Relaxed structures from a DFT study of gaseous FeF(CO)3; name: tricarbonylfluoroiron

They can include metastable forms and fragments. An ion may have rearranged or come apart. Learned potentials proposed many of the starting structures.

The neutral form of FeF(CO)3 (3 C, 1 F, 1 Fe and 3 O atoms, quartet), relaxed in ωB97X-D3(BJ):
8
pbc="F F F"
Fe -0.187 -0.331 -0.024
F -1.083 -1.9 -0.144
C -1.444 1.163 -0.18
O -2.228 1.969 -0.282
C 0.727 -0.237 1.705
O 1.221 -0.261 2.72
C 1.131 -0.204 -1.467
O 1.863 -0.199 -2.327

The cation of FeF(CO)3 (3 C, 1 F, 1 Fe and 3 O atoms, charge +1, quintet), relaxed in ωB97X-D3(BJ):
8
pbc="F F F"
Fe -0.12 0.485 -0.145
F -1.036 1.317 -1.372
C 2.017 0.602 -0.498
O 3.09 0.715 -0.775
C -0.494 -1.592 -0.707
O -0.748 -2.615 -1.072
C -1.069 0.515 1.807
O -1.64 0.573 2.762

The anion of FeF(CO)3 (3 C, 1 F, 1 Fe and 3 O atoms, charge -1, triplet), relaxed in ωB97X-D3(BJ):
8
pbc="F F F"
Fe -0.324 -0.602 -0.09
F -1.202 -2.241 -0.336
C -1.268 0.961 -0.133
O -1.82 1.976 -0.151
C 0.586 -0.268 1.459
O 1.174 -0.006 2.419
C 1.004 -0.093 -1.236
O 1.85 0.273 -1.933
